Relaxed crystal structures

Pd2Si (P-62m), relaxed in PBE:
{"group": "P-62m", "cell": {"a": 6.519, "c": 3.527}, "sites": [["Pd", "3f", 0.3939, 0, 0], ["Pd", "3g", 0.7351, 0, 0.5], ["Si", "1a", 0, 0, 0], ["Si", "2d", "1/3", "2/3", 0.5]]}

ScPdGe (P-62m), relaxed in PBE:
{"group": "P-62m", "cell": {"a": 6.756, "c": 3.962}, "sites": [["Sc", "3f", 0.4228, 0, 0], ["Pd", "3g", 0.751, 0, 0.5], ["Ge", "1a", 0, 0, 0], ["Ge", "2d", "1/3", "2/3", 0.5]]}

ScPtSi (P-62m), relaxed in PBE:
{"group": "P-62m", "cell": {"a": 6.527, "c": 4.008}, "sites": [["Sc", "3f", 0.4266, 0, 0], ["Pt", "3g", 0.7482, 0, 0.5], ["Si", "1a", 0, 0, 0], ["Si", "2d", "1/3", "2/3", 0.5]]}

Sc3Pt3AlSi2 (P-62m), relaxed in PBE:
{"group": "P-62m", "cell": {"a": 6.569, "c": 4.027}, "sites": [["Sc", "3f", 0.4337, 0, 0], ["Pt", "3g", 0.7476, 0, 0.5], ["Al", "1a", 0, 0, 0], ["Si", "2d", "1/3", "2/3", 0.5]]}

Sc6RuTe2 (P-62m), relaxed in PBE:
{"group": "P-62m", "cell": {"a": 7.767, "c": 3.831}, "sites": [["Sc", "3f", 0.387, 0, 0], ["Sc", "3g", 0.7611, 0, 0.5], ["Ru", "1a", 0, 0, 0], ["Te", "2d", "1/3", "2/3", 0.5]]}

YPdAs (P-62m), relaxed in PBE:
{"group": "P-62m", "cell": {"a": 7.108, "c": 4.017}, "sites": [["Y", "3f", 0.4036, 0, 0], ["Pd", "3g", 0.7366, 0, 0.5], ["As", "1a", 0, 0, 0], ["As", "2d", "1/3", "2/3", 0.5]]}

YRhAs (P-62m), relaxed in PBE:
{"group": "P-62m", "cell": {"a": 6.901, "c": 4.056}, "sites": [["Y", "3f", 0.4154, 0, 0], ["Rh", "3g", 0.7588, 0, 0.5], ["As", "1a", 0, 0, 0], ["As", "2d", "1/3", "2/3", 0.5]]}

SmPdAs (P-62m), relaxed in PBE:
{"group": "P-62m", "cell": {"a": 7.202, "c": 4.089}, "sites": [["Sm", "3f", 0.4036, 0, 0], ["Pd", "3g", 0.7383, 0, 0.5], ["As", "1a", 0, 0, 0], ["As", "2d", "1/3", "2/3", 0.5]]}
